Relaxed point defects in BaSr5O6 (C2/m)

Each is one defect in a periodic cell, named by the atoms that it adds and removes. Nearby atoms may have rearranged, and its site needn't be the most stable one. Unless it was free, the lattice is the bulk crystal's, which may come from another functional.

One interstitial Ag atom (AgBa4O24Sr20), relaxed in r2SCAN with the lattice free:
49
Lattice="5.5701 5.5951 -6.09 5.4674 -5.498 -6.0917 -7.4663 16.5693 -5.9649" pbc="T T T"
Sr 6.352 9.544 -15.214
Sr 2.455 14.758 -15.099
O 6.766 7.582 -13.715
O 3.5 13.004 -13.658
O 0.199 14.742 -13.606
O 3.179 9.197 -13.455
O 0.028 18.522 -13.512
Sr 4.511 7.425 -12.093
Ba 4.59 11.104 -12.146
Sr 1.391 12.918 -12.137
Sr 1.192 9.274 -12.004
Ba -2.006 11.087 -11.995
Sr -1.927 14.767 -12.048
Sr -1.954 18.446 -12.006
O -0.595 12.994 -10.686
O 8.663 -0.003 -10.612
O 5.551 5.615 -10.582
O 2.385 7.45 -10.535
O -0.917 9.187 -10.483
O 2.327 11.102 -10.535
O -0.858 16.594 -10.453
Sr 6.487 -0.067 -9.117
Sr 3.469 1.849 -9.09
Sr 6.581 3.774 -9.085
Sr 3.563 5.69 -9.059
Sr 3.41 9.256 -9.081
Sr 0.129 7.434 -9.042
Sr 0.207 11.123 -9.034
Ag -1.442 13.845 -9.024
Sr -3.091 16.567 -9.015
Sr -3.769 12.648 -8.926
O 4.499 0.007 -7.593
O 4.431 3.698 -7.592
O 1.387 5.625 -7.564
O 4.502 7.519 -7.585
O 1.204 9.216 -7.591
O -2.025 11.096 -7.596
O -5.21 16.588 -7.514
Sr 2.278 7.427 -6.073
Ba 2.24 0.014 -6.043
Sr 2.305 3.694 -6.011
Sr -0.93 9.244 -6.043
Ba -4.227 11.047 -5.979
O 3.284 -1.96 -4.461
O 3.378 1.905 -4.493
O 0.081 3.601 -4.499
O 0.152 7.422 -4.492
O -2.912 9.168 -4.537
Sr 1.173 1.865 -3.003

Ag in place of one Sr atom (AgBa4O24Sr19, charge -1), loosely relaxed in r2SCAN:
48
Lattice="-5.331 5.5471 6.0364 -5.331 -5.5471 6.0364 7.4791 5.5471 6.0214" pbc="T T T"
Sr -1.049 1.886 2.989
O -3.156 -1.921 4.433
O 0.095 -0.004 4.49
O -3.243 1.913 4.515
O -0.027 3.631 4.488
Ba -5.327 -5.46 6.034
Ba -2.158 -0.015 6.019
Sr -5.325 1.808 6.03
Sr 1.095 1.833 6.035
Sr -2.124 3.702 6.047
Sr 4.291 3.694 6.028
Ba 1.085 5.549 6.044
Ag -5.009 -1.849 6.176
O -1.032 -1.917 7.541
O -1.014 1.928 7.557
O -4.212 3.634 7.565
O 2.196 3.625 7.58
O 5.274 5.549 7.579
O -1.142 5.551 7.564
O -4.165 -3.693 7.651
O -4.295 0.06 7.652
Sr -3.203 -1.862 9.04
Sr -6.388 -0.031 9.029
Sr -0.003 -0.014 9.03
Sr -6.364 3.676 9.035
Sr -0.001 7.43 9.037
Sr -3.171 1.872 9.057
Sr 3.198 1.87 9.08
Sr 0.067 3.681 9.092
Sr -3.161 5.542 9.071
Sr 3.208 5.525 9.083
O 0.97 1.794 10.411
O 1.104 5.675 10.385
O -8.44 0.009 10.533
O -2.049 -0.007 10.523
O -5.347 1.921 10.539
O -2.141 3.628 10.539
O -2.159 7.465 10.546
O 1.031 9.186 10.55
Sr -7.476 1.863 12.053
Sr -0.99 1.869 12.085
Sr -4.234 3.708 12.068
Ba -0.934 5.492 12.075
O -3.145 1.927 13.582
O -3.256 5.546 13.591
O 0.068 7.46 13.596
O -0.069 3.621 13.726
Sr -2.145 3.68 15.102

Ag in place of one Sr atom (AgBa4O24Sr19, charge +1), loosely relaxed in r2SCAN:
48
Lattice="-5.331 5.5471 6.0364 -5.331 -5.5471 6.0364 7.4791 5.5471 6.0214" pbc="T T T"
Ag -1.076 1.915 3.022
O -0.12 0.411 4.172
O -0.177 3.418 4.277
O -3.234 -1.877 4.454
O -3.49 1.941 4.676
Ba -2.15 0.06 5.985
Sr 1.029 1.841 6.013
Sr 4.22 3.621 5.953
Sr -2.201 3.66 6.015
Ba 1.06 5.513 6.002
Ba -5.322 -5.485 6.095
Sr -5.272 -1.891 6.061
O -3.988 -3.605 7.41
O 2.182 3.659 7.515
O -0.986 -1.889 7.554
O -4.341 -0.02 7.619
O -1.018 1.939 7.552
O -4.238 3.671 7.622
O -1.117 5.534 7.561
O 5.453 5.948 7.892
Sr -3.206 -1.905 8.962
Sr 0.006 0.001 9.049
Sr 3.186 1.888 9.041
Sr -3.203 5.61 8.983
Sr -6.397 -0.016 9.061
Sr -3.194 1.888 9.062
Sr -6.398 3.746 9.059
Sr 0.008 3.698 9.051
Sr 3.203 5.612 9.121
Sr 0.002 7.393 9.052
O -8.462 -0.016 10.493
O -5.323 1.967 10.506
O 1.119 5.536 10.546
O 0.991 9.205 10.549
O -2.021 -0.004 10.59
O 1.017 1.937 10.555
O -2.175 3.657 10.585
O -2.153 7.43 10.569
Sr -7.402 1.86 12.011
Sr -1.025 1.843 12.098
Sr -4.216 3.626 12.146
Ba -1.056 5.516 12.1
Sr 2.07 7.408 12.133
O -3.3 5.538 13.546
O -3.177 1.884 13.567
O -0.008 7.513 13.641
O 0.182 3.426 13.825
Sr -2.122 3.641 15.179

Ag in place of one Sr atom (AgBa4O24Sr19, charge -3), relaxed in r2SCAN:
48
Lattice="-5.331 5.5471 6.0364 -5.331 -5.5471 6.0364 7.4791 5.5471 6.0214" pbc="T T T"
O 1.273 1.651 1.806
Sr -1.074 1.906 2.98
O -2.941 -1.92 4.194
O 0.082 0.002 4.528
O -3.289 1.904 4.538
O -0.05 3.634 4.48
Ba -2.316 -0.073 5.998
Sr 1.063 1.821 6.038
Sr -2.146 3.71 6.041
Sr 4.277 3.711 6.031
Ag -5.375 -1.826 6.12
O -1.1 -1.898 7.49
O -1.034 1.947 7.52
O -4.17 3.66 7.527
O -1.147 5.536 7.536
O 2.182 3.638 7.587
O 5.268 5.598 7.564
O -4.195 0.279 7.896
Sr -3.306 -1.863 8.987
Sr -6.388 -0.033 9.01
Sr -0.092 -0.029 8.976
Sr -6.288 3.693 8.987
Sr -0.096 7.472 9.002
Sr -3.107 1.931 9.104
Sr 3.199 1.896 9.085
Sr 0.107 3.684 9.12
Sr -3.112 5.51 9.126
Sr 3.187 5.519 9.094
O 0.901 1.647 10.233
O 1.01 5.821 10.2
O -8.469 0.047 10.548
O -2.048 -0.004 10.571
O -5.342 1.955 10.586
O -2.09 3.647 10.611
O -2.174 7.498 10.581
O 0.96 9.203 10.579
Sr -7.551 1.906 12.024
Ba -4.268 0.021 12.07
Ba 2.134 0.193 12.063
Sr -0.982 1.908 12.121
Sr -4.268 3.731 12.066
Ba -0.892 5.479 12.103
Sr 2.134 7.33 12.06
O -3.188 1.956 13.544
O -3.286 5.54 13.564
O 0.09 7.452 13.571
O -0.285 3.629 13.922
Sr -2.257 3.691 15.158

Ag in place of one Sr atom (AgBa4O24Sr19, charge -2, atomic moments summing to 0.7 μB), loosely relaxed in r2SCAN:
48
Lattice="-5.331 5.5471 6.0364 -5.331 -5.5471 6.0364 7.4791 5.5471 6.0214" pbc="T T T"
Sr -1.068 1.894 3
O -3.011 -1.917 4.279
O 0.074 0.005 4.517
O -3.273 1.907 4.517
O -0.049 3.642 4.488
Ba -2.269 -0.051 6.011
Sr 1.064 1.83 6.034
Sr -2.152 3.704 6.04
Sr 4.279 3.71 6.031
Ag -5.355 -1.834 6.184
O -1.078 -1.898 7.521
O -1.031 1.945 7.534
O -4.196 3.659 7.545
O 2.177 3.636 7.583
O -1.155 5.543 7.551
O 5.261 5.587 7.566
O -4.123 -3.808 7.766
O -4.251 0.2 7.801
Sr -3.266 -1.861 9.019
Sr -6.401 -0.017 9.028
Sr -0.052 -0.012 8.998
Sr -6.336 3.689 9.004
Sr -0.053 7.455 9.011
Sr -3.151 1.905 9.079
Sr 3.193 1.899 9.086
Sr 0.071 3.691 9.101
Sr -3.15 5.542 9.1
Sr 3.193 5.515 9.085
O 0.911 1.726 10.324
O 1.043 5.762 10.289
O -8.463 0.039 10.539
O -2.055 -0.007 10.544
O -5.357 1.941 10.561
O -2.126 3.646 10.571
O -2.168 7.493 10.568
O 0.995 9.2 10.555
Sr -7.531 1.9 12.041
Ba -4.265 0.024 12.077
Ba 2.134 0.138 12.056
Sr -1.004 1.889 12.093
Sr -4.265 3.72 12.065
Ba -0.934 5.5 12.084
Sr 2.138 7.353 12.058
O -3.169 1.949 13.572
O -3.275 5.549 13.58
O 0.072 7.456 13.577
O -0.171 3.63 13.813
Sr -2.192 3.693 15.127

Ag in place of one Sr atom (AgBa4O24Sr19, atomic moments summing to 0.9 μB), relaxed in r2SCAN:
48
Lattice="-5.331 5.5471 6.0364 -5.331 -5.5471 6.0364 7.4791 5.5471 6.0214" pbc="T T T"
Sr -1.072 1.868 3.02
O -3.25 -1.934 4.519
O 0.029 -0.007 4.525
O -3.248 1.9 4.524
O 0.008 3.495 4.568
Ba -2.154 -0.019 6.046
Sr -2.097 3.675 6.014
Sr 4.245 3.707 5.997
Ba -5.32 5.532 6.03
Sr 1.092 1.819 6.067
O 5.309 5.534 7.54
O -4.224 -3.648 7.556
O -1.045 -1.917 7.585
O -1.048 1.887 7.579
O -4.226 3.613 7.554
O 2.176 3.639 7.573
O -1.158 5.533 7.577
O -4.575 -0.02 7.751
Sr 3.256 1.86 9.018
Sr 0.002 3.664 9.046
Sr 3.198 5.536 9.032
Sr -3.249 -1.896 9.073
Ag -6.403 -0.045 9.059
Sr 0.005 -0.009 9.053
Sr -3.252 1.868 9.08
Sr -6.398 3.646 9.061
Sr -3.193 5.529 9.068
Sr 0.003 7.398 9.051
O -8.228 -0.02 10.369
O -2.078 -0.012 10.484
O 1.054 1.893 10.521
O -2.167 3.639 10.532
O 1.163 5.53 10.522
O -2.172 7.428 10.528
O 1.054 9.176 10.517
O -5.317 2.032 10.614
Ba -4.323 -0.013 12.001
Sr -7.424 1.844 12.047
Sr -1.084 1.812 12.036
Sr -4.242 3.706 12.097
Sr 2.107 3.675 12.089
Ba -1.003 5.539 12.139
Sr 2.098 7.386 12.088
O -0.002 3.496 13.53
O -0.007 7.585 13.523
O -3.154 1.884 13.607
O -3.251 5.532 13.648
Sr -2.075 3.654 15.064

Ag in place of one Sr atom (AgBa4O24Sr19, charge +3), relaxed in r2SCAN:
48
Lattice="-5.331 5.5471 6.0364 -5.331 -5.5471 6.0364 7.4791 5.5471 6.0214" pbc="T T T"
Sr -1.067 1.879 2.994
O 0.069 0.004 4.421
O -3.237 1.928 4.462
O -0.021 3.632 4.458
O -3.628 -1.898 4.779
Ba -2.128 0.009 5.98
Sr 1.07 1.85 6.023
Sr -2.112 3.7 6.014
Sr 4.262 3.701 6.029
O -4.428 -3.309 7.272
O -4.513 -0.337 7.28
O -1.028 -1.918 7.559
O -1.022 1.876 7.621
O -4.221 3.596 7.559
O 2.17 3.63 7.585
O 5.258 5.539 7.593
O -1.158 5.584 7.608
Sr -3.247 -1.876 9.023
Sr -0.045 -0.09 8.965
Sr -6.392 0.004 9.039
Sr -6.274 3.689 8.962
Sr 3.203 5.552 9.038
Sr -0.073 7.453 8.98
Sr -3.11 1.908 9.103
Sr 3.214 1.877 9.052
Sr 0.063 3.673 9.055
Sr -3.138 5.454 9.115
O -8.443 -0.007 10.489
O -2.028 0.036 10.47
O -5.395 1.924 10.491
O -2.154 3.631 10.523
O -2.165 7.423 10.461
O 1.038 9.145 10.518
O 1.243 2.238 10.804
O 1.329 5.208 10.799
Sr -7.482 1.849 12.032
Ag 2.149 3.701 12.049
Sr 2.144 7.355 12.05
Ba -4.257 0.001 12.061
Ba 2.146 0.011 12.05
Sr -1.032 1.846 12.083
Sr -4.26 3.684 12.056
Ba -1.051 5.56 12.101
O 0.446 3.647 13.297
O -3.12 1.926 13.625
O 0.053 7.477 13.619
O -3.252 5.549 13.657
Sr -2.238 3.689 15.155

Ag in place of one Sr atom (AgBa4O24Sr19, charge +2, atomic moments summing to 0.9 μB), relaxed in r2SCAN:
48
Lattice="-5.331 5.5471 6.0364 -5.331 -5.5471 6.0364 7.4791 5.5471 6.0214" pbc="T T T"
Ba -0.008 0.032 0.037
Ag -1.072 1.922 3.024
O -0.13 0.42 4.17
O -0.185 3.413 4.269
O -3.24 -1.889 4.472
O -3.425 1.939 4.616
Sr 4.224 3.617 5.946
Sr -5.296 -1.852 6.043
Ba -2.136 0.033 6.008
Sr 1.034 1.84 6.019
Sr -2.181 3.694 6.037
Ba 1.059 5.526 6.015
Sr -5.382 1.855 6.102
O -4.049 -3.605 7.462
O 2.196 3.663 7.516
O -1.02 -1.899 7.553
O -4.335 -0.011 7.614
O -1.023 1.943 7.55
O -4.235 3.657 7.608
O -1.142 5.537 7.557
O 5.465 5.969 7.897
Sr -3.192 -1.869 9.005
Sr 3.193 1.883 9.039
Sr -3.197 5.579 9.014
Sr 0.004 7.392 9.05
Sr -6.402 -0.012 9.059
Sr 0.004 0.011 9.051
Sr -3.191 1.881 9.064
Sr 0.005 3.691 9.052
Sr -6.403 3.751 9.058
Sr 3.199 5.576 9.086
O -8.47 -0.011 10.503
O -5.367 1.969 10.53
O 1.145 5.541 10.548
O -2.032 -0.019 10.586
O 1.026 1.941 10.554
O -2.193 3.665 10.583
O -2.153 7.428 10.572
O 1.022 9.194 10.551
Sr -7.423 1.851 12.016
Sr -1.031 1.843 12.085
Ba -1.053 5.521 12.089
Sr -4.219 3.615 12.158
O -3.171 1.881 13.567
O -3.292 5.527 13.551
O 0.04 7.515 13.609
O 0.187 3.414 13.837
Sr -2.14 3.68 15.136
